Relaxed surfaces of K3Se3Br9Bi4Ca12 (Pm-3n)

Miller indices refer to the conventional cell with roughly a = 12.5 Å. A slab's termination, or an adsorbate's site, needn't be the most stable one. Unless it was free, the lattice is the bulk crystal's, which may come from another functional.

A (100) slab (8 Bi, 18 Br, 24 Ca, 6 K and 6 Se atoms), relaxed in r2SCAN with the first 31 atoms held:
62
Lattice="12.5124 0 0 0 12.5124 0 0 0 25.1093" pbc="T T F"
Ca 6.256 3.22 10.743
Ca 6.256 9.292 10.743
Br 0 0 10.817
Ca 0 3.293 10.816
Ca 0 9.219 10.816
Br 6.256 0 10.908
Bi 3.128 3.128 10.908
Bi 9.384 3.128 10.908
Se 0 6.256 10.908
Bi 3.128 9.384 10.908
Bi 9.384 9.384 10.908
Ca 2.963 6.256 11
Br 6.256 6.256 10.999
Ca 9.549 6.256 11
Ca 3.036 0 11.073
Ca 9.476 0 11.073
K 0 0 14.036
Se 3.128 0 14.036
K 6.256 0 14.036
Se 9.384 0 14.036
Ca 3.22 2.963 14.036
Ca 9.292 2.963 14.036
Br 0 3.128 14.036
Br 6.256 3.219 14.036
K 0 6.256 14.036
Br 3.219 6.256 14.036
Br 9.293 6.256 14.036
Br 6.256 9.293 14.036
Br 0 9.384 14.036
Ca 3.22 9.549 14.036
Ca 9.292 9.549 14.036
K 6.256 0 7.548
K 6.256 6.256 7.595
K 0 6.256 7.669
Br 3.124 6.256 7.703
Br 9.388 6.256 7.703
Br 3.069 0 7.799
Br 9.443 0 7.799
Br 0 3.084 7.753
Se 6.256 3.121 7.764
Br 0 9.429 7.753
Se 6.256 9.391 7.764
Ca 3.345 3.017 7.935
Ca 9.167 3.017 7.935
Ca 3.345 9.495 7.935
Ca 9.167 9.495 7.935
Ca 3.107 0 16.951
Ca 9.406 0 16.951
Ca 6.256 3.268 17.059
Ca 0 3.352 17.147
Ca 2.947 6.256 17.051
Ca 9.565 6.256 17.051
Ca 0 9.16 17.147
Ca 6.256 9.244 17.059
Br 6.256 0 17.239
Bi 3.144 3.122 17.235
Bi 9.369 3.122 17.235
Se 0 6.256 17.21
Br 6.256 6.256 17.196
Bi 3.144 9.391 17.235
Bi 9.369 9.391 17.235
Br 0 0 17.256

A (110) slab (16 Bi, 36 Br, 48 Ca, 12 K and 12 Se atoms), relaxed in r2SCAN:
124
Lattice="12.5124 0 0 0 17.6952 0 0 0 33.2552" pbc="T T F"
K 0 17.681 7.284
Bi 3.108 13.249 7.61
Bi 9.404 13.249 7.61
Br 3.114 0.485 7.879
Br 9.398 0.485 7.879
Ca 6.256 13.215 8.051
Ca 0 13.266 8.134
Ca 2.976 15.714 9.511
Ca 9.537 15.714 9.511
Se 0 15.642 9.809
Br 6.256 6.736 9.907
Br 0 6.769 9.939
Br 6.256 15.644 9.868
Br 0 2.066 9.966
Br 0 10.98 10.03
Se 6.256 11.059 9.99
Ca 3.354 11.347 10.028
Ca 9.158 11.347 10.028
Br 6.256 1.985 10.123
Ca 3.227 2.036 10.224
Ca 9.285 2.036 10.224
Ca 3.096 6.574 10.315
Ca 9.416 6.574 10.315
Se 3.129 4.362 12.02
Se 9.383 4.362 12.02
Ca 6.256 9.047 11.996
Ca 0 17.488 12.025
K 0 4.365 12.108
K 6.256 4.428 12.131
K 0 13.403 12.138
Bi 3.129 8.901 12.162
Bi 9.384 8.901 12.162
K 6.256 13.351 12.154
Ca 0 9.05 12.262
Ca 6.256 17.448 12.278
Bi 3.12 17.496 12.257
Bi 9.392 17.496 12.257
Br 3.131 13.173 12.463
Br 9.382 13.173 12.463
Ca 3.031 2.214 14.247
Ca 9.481 2.214 14.247
Ca 3.228 6.545 14.287
Ca 9.284 6.545 14.287
Br 0 6.625 14.336
Br 0 2.122 14.422
Br 6.256 2.172 14.371
Br 6.256 6.66 14.433
Se 0 11.085 14.406
Ca 2.969 11.005 14.512
Br 6.256 10.99 14.455
Ca 9.543 11.005 14.512
Se 6.256 15.42 14.502
Br 0 15.507 14.546
Ca 3.294 15.435 14.56
Ca 9.218 15.435 14.56
Bi 3.128 4.354 16.49
Bi 9.384 4.354 16.49
Ca 0 13.2 16.473
Ca 6.256 13.241 16.478
K 0 8.837 16.603
Br 3.223 8.767 16.557
Br 9.289 8.767 16.557
Br 3.033 17.615 16.698
Br 9.479 17.615 16.698
K 6.256 17.685 16.652
Ca 0 4.393 16.777
Ca 6.256 4.352 16.782
Bi 3.128 13.201 16.765
Bi 9.385 13.201 16.765
Ca 3.287 2.158 18.743
Ca 9.225 2.158 18.743
Ca 2.962 6.588 18.696
Ca 9.55 6.588 18.696
Br 6.256 6.659 18.709
Br 0 2.142 18.8
Se 6.256 2.238 18.849
Se 0 6.573 18.753
Br 6.256 10.97 18.833
Br 0 15.507 18.822
Br 0 11.02 18.884
Br 6.256 15.472 18.919
Ca 3.225 11.062 19.008
Ca 9.287 11.062 19.008
Ca 3.028 15.393 18.968
Ca 9.485 15.393 18.968
Br 3.126 4.325 20.792
Br 9.387 4.325 20.792
Ca 6.256 0.202 20.993
Ca 0 8.6 20.977
Bi 3.136 8.649 20.998
Bi 9.376 8.649 20.998
Bi 3.128 0.054 21.093
Bi 9.385 0.054 21.093
K 0 4.504 21.101
K 6.256 4.555 21.117
K 6.256 13.212 21.147
K 0 13.275 21.124
Ca 6.256 8.64 21.231
Se 3.127 13.209 21.235
Se 9.385 13.209 21.235
Ca 0 0.2 21.259
Ca 3.16 15.421 22.94
Ca 9.352 15.421 22.94
Ca 3.029 10.883 23.031
Ca 9.483 10.883 23.031
Br 0 10.833 23.132
Br 6.256 2.132 23.225
Ca 2.902 2.499 23.228
Ca 9.61 2.499 23.228
Se 0 2.211 23.265
Br 6.256 10.913 23.289
Br 0 15.584 23.348
Br 6.256 15.616 23.317
Br 0 6.797 23.388
Se 6.256 6.794 23.446
Ca 3.28 6.866 23.744
Ca 9.232 6.866 23.744
Ca 6.256 4.419 25.121
Ca 0 4.367 25.204
Br 3.142 9.332 25.377
Br 9.37 9.332 25.377
Bi 3.148 4.401 25.645
Bi 9.365 4.401 25.645
K 6.256 8.833 25.971

A (310) slab (24 Bi, 54 Br, 72 Ca, 18 K and 18 Se atoms), relaxed in r2SCAN with the first 90 atoms held:
186
Lattice="12.5124 0 0 0 39.5676 0 0 0 28.4482" pbc="T T F"
Ca 2.963 5.033 11.736
Br 6.256 5.032 11.737
Ca 9.549 5.033 11.736
Br 0 24.816 11.737
Se 0 4.946 11.766
Se 6.256 14.838 11.766
Ca 3.036 24.573 11.818
Ca 9.476 24.573 11.818
Br 6.256 24.73 11.766
Br 0 34.622 11.766
Br 0 14.867 11.852
Ca 3.293 14.867 11.853
Ca 9.219 14.867 11.853
Br 6.256 34.65 11.852
Ca 0 11.905 12.569
Ca 6.256 11.998 12.615
K 0 1.978 12.755
Br 3.128 1.978 12.755
K 6.256 1.978 12.755
Br 9.384 1.978 12.755
Bi 3.128 11.87 12.755
Bi 9.384 11.87 12.755
K 0 21.762 12.755
Se 3.128 21.762 12.755
K 6.256 21.762 12.755
Se 9.384 21.762 12.755
Bi 3.128 31.654 12.755
Bi 9.384 31.654 12.755
Ca 6.256 31.527 12.894
Ca 0 31.619 12.94
Br 0 8.903 13.744
Br 6.256 8.874 13.658
Br 6.256 18.795 13.744
Ca 3.036 18.951 13.692
Ca 9.476 18.951 13.692
Br 0 28.658 13.658
Ca 3.293 28.657 13.657
Se 6.256 28.687 13.744
Ca 9.219 28.657 13.657
Se 0 38.578 13.744
Br 0 18.708 13.773
Ca 2.963 38.491 13.773
Br 6.256 38.492 13.773
Ca 9.549 38.491 13.773
Ca 3.22 8.955 13.9
Ca 9.292 8.955 13.9
Ca 0 5.796 14.606
Ca 6.256 5.75 14.698
Bi 3.128 5.935 14.733
Bi 9.384 5.935 14.733
Br 3.037 15.827 14.733
K 6.256 15.827 14.733
Br 9.475 15.827 14.733
Bi 3.128 25.719 14.733
Bi 9.384 25.719 14.733
K 0 35.611 14.733
Br 3.219 35.611 14.733
Br 9.293 35.611 14.733
Ca 6.256 25.905 14.768
Ca 0 25.858 14.861
Ca 3.22 22.699 15.566
Ca 9.292 22.699 15.566
Se 6.256 2.968 15.722
Br 0 12.946 15.694
Br 6.256 12.859 15.722
Br 0 22.751 15.722
Se 0 32.643 15.722
Ca 2.963 32.731 15.693
Br 6.256 32.73 15.694
Ca 9.549 32.731 15.693
Br 0 2.996 15.809
Ca 3.293 2.997 15.81
Ca 9.219 2.997 15.81
Ca 3.036 12.703 15.774
Ca 9.476 12.703 15.774
Br 6.256 22.78 15.809
Ca 0 0.035 16.526
Ca 6.256 0.127 16.572
Bi 3.128 0 16.711
Bi 9.384 0 16.711
K 0 9.892 16.711
Se 3.128 9.892 16.711
K 6.256 9.892 16.711
Se 9.384 9.892 16.711
Bi 3.128 19.784 16.711
Bi 9.384 19.784 16.711
K 0 29.676 16.711
Br 3.128 29.676 16.711
K 6.256 29.676 16.711
Br 9.384 29.676 16.711
Br 0 36.492 7.748
Br 6.256 36.538 7.753
Ca 3.092 36.14 8.121
Ca 9.42 36.14 8.121
K 0 33.432 8.62
Bi 3.089 4.086 8.693
Bi 9.424 4.086 8.693
K 6.256 33.515 8.66
Se 3.125 33.457 8.864
Se 9.388 33.457 8.864
Ca 6.256 3.787 9.018
Ca 0 3.676 9.145
Br 0 0.805 9.718
Se 6.256 0.964 9.731
Br 0 20.62 9.74
Br 6.256 20.624 9.726
Br 6.256 30.579 9.736
Ca 3.359 1.214 9.838
Ca 9.153 1.214 9.838
Se 0 10.823 9.845
K 0 7.548 9.947
Br 6.256 10.906 9.886
Br 0 30.503 9.874
Ca 3.021 30.782 9.91
Ca 9.491 30.782 9.91
Ca 2.858 10.553 10.053
Ca 9.654 10.553 10.053
Ca 3.14 20.563 10.171
Ca 9.373 20.563 10.171
Bi 3.106 17.675 10.629
Bi 9.406 17.675 10.629
Br 3.087 27.615 10.694
K 6.256 27.644 10.694
Br 9.425 27.615 10.694
Bi 3.126 37.631 10.711
Bi 9.387 37.631 10.711
Ca 6.256 37.84 10.704
Br 3.134 7.977 11.039
Br 9.378 7.977 11.039
Ca 6.256 17.579 10.957
Ca 0 17.667 11.013
Ca 0 37.687 10.953
Ca 3.238 34.591 11.672
Ca 9.274 34.591 11.672
Ca 6.256 19.742 17.028
Ca 0 19.972 17.011
Ca 3.04 6.897 17.52
Ca 9.472 6.897 17.52
Se 0 26.663 17.642
Ca 3.266 36.577 17.588
Ca 9.246 36.577 17.588
Br 0 6.892 17.658
Br 6.256 26.587 17.659
Br 6.256 6.908 17.752
Ca 3.291 16.9 17.816
Ca 9.222 16.9 17.816
Br 0 36.697 17.761
Br 6.256 36.716 17.76
Br 0 16.874 17.908
Se 6.256 16.857 17.85
Ca 2.962 26.64 17.897
Ca 9.551 26.64 17.897
Ca 0 13.938 18.448
Ca 0 33.655 18.448
Ca 6.256 14.01 18.483
Br 3.104 23.612 18.456
Br 9.409 23.612 18.456
Br 3.141 4.324 18.615
Br 9.372 4.324 18.615
Ca 6.256 33.478 18.608
Bi 3.124 33.713 18.745
Bi 9.388 33.713 18.745
Bi 3.109 13.975 18.821
Bi 9.403 13.975 18.821
K 6.256 3.775 18.871
Ca 3.14 11.062 19.274
Ca 9.373 11.062 19.274
Ca 2.903 20.951 19.513
Ca 9.61 20.951 19.513
K 0 24.161 19.631
Br 0 11.077 19.718
Br 6.256 11.088 19.724
Br 6.256 20.849 19.726
Se 0 20.903 19.739
Ca 3.349 30.67 19.663
Ca 9.163 30.67 19.663
Se 6.256 30.781 19.692
Br 0 30.918 19.716
Ca 0 28.084 20.297
Ca 6.256 28.011 20.44
Br 3.138 18.232 20.624
Br 9.374 18.232 20.624
Bi 3.087 27.709 20.805
Bi 9.426 27.709 20.805
K 6.256 17.868 20.949
K 0 17.981 21.011

A (210) slab (16 Bi, 36 Br, 48 Ca, 12 K and 12 Se atoms), relaxed in r2SCAN with the first 47 atoms held:
124
Lattice="12.5124 0 0 0 27.9785 0 0 0 26.914" pbc="T T F"
Ca 0 18.194 11.869
Ca 6.256 18.293 11.902
Ca 2.963 11.274 12.017
Br 6.256 11.273 12.017
Ca 9.549 11.274 12.017
Ca 3.036 25.328 11.984
Ca 9.476 25.328 11.984
Bi 3.128 4.197 12.058
Bi 9.384 4.197 12.058
Ca 6.256 4.385 12.067
Se 0 11.191 12.058
Bi 3.128 18.186 12.058
Bi 9.384 18.186 12.058
Br 0 25.099 12.099
Br 6.256 25.181 12.058
Ca 0 4.353 12.165
Ca 3.22 1.325 13.309
Ca 9.292 1.325 13.309
Br 6.256 15.348 13.376
Br 0 1.399 13.457
Br 6.256 1.44 13.538
K 0 8.394 13.457
Br 3.128 8.394 13.457
K 6.256 8.394 13.457
Br 9.384 8.394 13.457
Br 0 15.388 13.457
Br 3.037 22.383 13.457
K 6.256 22.383 13.457
Br 9.475 22.383 13.457
Ca 3.22 15.462 13.605
Ca 9.292 15.462 13.605
Ca 0 12.434 14.749
Ca 6.256 12.402 14.847
Br 0 19.666 14.815
Ca 2.963 5.513 14.897
Br 6.256 5.514 14.897
Ca 9.549 5.513 14.897
Se 0 5.596 14.856
Bi 3.128 12.59 14.856
Bi 9.384 12.59 14.856
Ca 3.036 19.437 14.93
Ca 9.476 19.437 14.93
Br 6.256 19.585 14.856
Bi 3.128 26.58 14.856
Bi 9.384 26.58 14.856
Ca 6.256 26.473 15.012
Ca 0 26.571 15.045
K 0 19.412 7.568
K 6.256 19.462 7.638
Br 0 26.379 7.786
Br 6.256 26.365 7.787
Br 3.137 19.203 7.953
Br 9.375 19.203 7.953
Ca 3.147 26.396 8.169
Ca 9.365 26.396 8.169
Br 0 2.886 9.13
Br 6.256 2.855 9.113
Bi 3.101 9.869 9.131
Bi 9.412 9.869 9.131
Bi 3.107 23.632 9.152
Bi 9.405 23.632 9.152
Se 0 16.774 9.299
Br 6.256 16.775 9.332
Ca 3.127 2.693 9.536
Ca 9.385 2.693 9.536
Ca 6.256 9.615 9.528
Ca 2.899 16.662 9.467
Ca 9.613 16.662 9.467
Ca 6.256 23.659 9.491
Ca 0 23.757 9.505
Ca 0 9.6 9.635
K 0 13.646 10.073
Ca 3.304 20.868 10.549
Ca 9.208 20.868 10.549
Br 0 20.965 10.485
Se 6.256 20.962 10.53
Se 3.131 27.974 10.492
Se 9.382 27.974 10.492
K 0 0.064 10.601
K 6.256 0.077 10.611
Br 0 6.814 10.61
Se 6.256 6.898 10.653
Ca 3.365 7.24 10.745
Ca 9.147 7.24 10.745
Br 3.143 14.175 10.867
Br 9.369 14.175 10.867
Br 3.125 2.693 15.958
Br 9.387 2.693 15.958
Ca 3.325 23.694 16.031
Ca 9.187 23.694 16.031
Br 0 23.787 16.159
Se 6.256 23.817 16.241
K 0 16.744 16.323
K 6.256 16.697 16.329
Se 6.256 9.873 16.371
Br 0 9.974 16.351
Se 3.129 16.787 16.418
Se 9.383 16.787 16.418
Ca 3.301 9.829 16.64
Ca 9.211 9.829 16.64
K 0 3.346 17.108
Ca 2.855 0.296 17.342
Ca 9.657 0.296 17.342
Ca 6.256 7.116 17.334
Ca 0 7.24 17.29
Ca 0 21.114 17.42
Br 6.256 0.001 17.529
Ca 3.046 13.947 17.494
Ca 9.466 13.947 17.494
Ca 6.256 21.197 17.476
Se 0 0.092 17.564
Br 0 13.906 17.63
Bi 3.108 21.172 17.737
Bi 9.405 21.172 17.737
Bi 3.104 6.872 17.757
Bi 9.409 6.872 17.757
Br 6.256 13.92 17.751
Ca 3.14 18.387 18.706
Ca 9.372 18.387 18.706
Br 3.142 11.615 19.069
Br 9.37 11.615 19.069
Br 0 18.47 19.098
Br 6.256 18.475 19.1
K 6.256 11.01 19.407

A (100) slab (16 Bi, 36 Br, 48 Ca, 12 K and 12 Se atoms), relaxed in r2SCAN:
124
Lattice="12.5124 0 0 0 25.0247 0 0 0 28.0724" pbc="T T F"
K 0 18.846 7.403
K 6.256 18.853 7.432
K 6.256 0.264 7.467
Br 3.142 24.582 7.573
Br 9.37 24.582 7.573
Br 0 15.64 7.732
Br 6.256 15.642 7.699
Se 3.128 18.885 7.781
Se 9.384 18.885 7.781
Br 6.256 21.983 7.807
Br 0 21.951 7.947
Ca 3.101 16.134 7.954
Ca 9.411 16.134 7.954
Ca 3.043 21.767 8.026
Ca 9.469 21.767 8.026
Ca 3.287 0.076 10.475
Ca 9.226 0.076 10.475
Br 0 0.043 10.729
Se 6.256 0.089 10.691
Bi 3.12 9.312 10.708
Bi 9.392 9.312 10.708
Br 0 18.731 10.746
Bi 3.132 3.175 10.781
Bi 9.38 3.175 10.781
Ca 6.256 15.34 10.828
Br 6.256 18.749 10.783
Ca 3.245 18.804 10.769
Ca 9.267 18.804 10.769
Br 0 6.238 10.943
Se 6.256 12.437 10.929
Br 0 12.473 10.855
Bi 3.129 15.573 10.895
Bi 9.383 15.573 10.895
Ca 6.256 22.159 10.89
Br 6.256 6.244 11.045
Ca 3.364 12.385 11.046
Ca 9.148 12.385 11.046
Ca 0 15.503 11.018
Bi 3.138 21.945 11.049
Bi 9.374 21.945 11.049
Ca 0 22.01 11.049
Ca 3.255 6.241 11.133
Ca 9.257 6.241 11.133
Ca 6.256 9.477 11.111
Ca 6.256 3.048 11.196
Ca 0 3.142 11.188
Ca 0 9.345 11.176
Ca 2.97 9.323 13.917
Ca 9.542 9.323 13.917
Br 6.256 15.696 13.909
Br 3.235 18.728 13.929
Br 9.277 18.728 13.929
K 0 18.751 13.925
K 6.256 24.997 13.902
Ca 2.971 3.128 13.975
Ca 9.542 3.128 13.975
Br 3.131 12.515 14.001
Br 9.381 12.515 14.001
Se 0 15.621 13.959
Br 6.256 21.792 13.983
Se 0 21.875 14.005
K 0 25.003 13.954
Br 3.131 0.003 14.071
Br 9.381 0.003 14.071
Se 0 3.108 14.114
K 0 6.238 14.147
Br 3.235 6.216 14.143
Br 9.277 6.216 14.143
Br 6.256 9.28 14.089
Se 0 9.363 14.068
K 0 12.49 14.118
Ca 2.971 15.64 14.097
Ca 9.542 15.64 14.097
Br 6.256 3.184 14.163
K 6.256 12.485 14.171
Ca 2.97 21.836 14.155
Ca 9.542 21.836 14.155
Ca 6.256 15.56 16.876
Ca 0 15.654 16.885
Ca 3.255 18.754 16.939
Ca 9.257 18.754 16.939
Ca 0 21.857 16.897
Bi 3.138 9.433 17.024
Bi 9.374 9.433 17.024
Ca 0 9.497 17.024
Br 6.256 18.757 17.028
Ca 6.256 21.989 16.962
Ca 3.364 24.898 17.026
Ca 9.148 24.898 17.026
Ca 0 2.991 17.055
Br 0 18.75 17.13
Se 6.256 24.949 17.143
Ca 6.256 2.828 17.244
Bi 3.129 3.061 17.178
Bi 9.383 3.061 17.178
Ca 6.256 9.646 17.182
Br 0 24.986 17.217
Br 0 6.219 17.326
Br 6.256 6.236 17.289
Ca 3.245 6.292 17.303
Ca 9.267 6.292 17.303
Br 0 12.556 17.343
Bi 3.132 15.688 17.292
Bi 9.38 15.688 17.292
Se 6.256 12.602 17.381
Bi 3.12 21.825 17.364
Bi 9.392 21.825 17.364
Ca 3.287 12.589 17.597
Ca 9.226 12.589 17.597
Ca 3.043 9.254 20.047
Ca 9.469 9.254 20.047
Ca 3.101 3.622 20.119
Ca 9.411 3.622 20.119
Br 0 9.439 20.125
Br 0 3.128 20.34
Se 3.128 6.372 20.291
Se 9.384 6.372 20.291
Br 6.256 9.471 20.265
Br 6.256 3.13 20.373
Br 3.142 12.069 20.499
Br 9.37 12.069 20.499
K 6.256 6.34 20.641
K 6.256 12.776 20.606
K 0 6.333 20.669
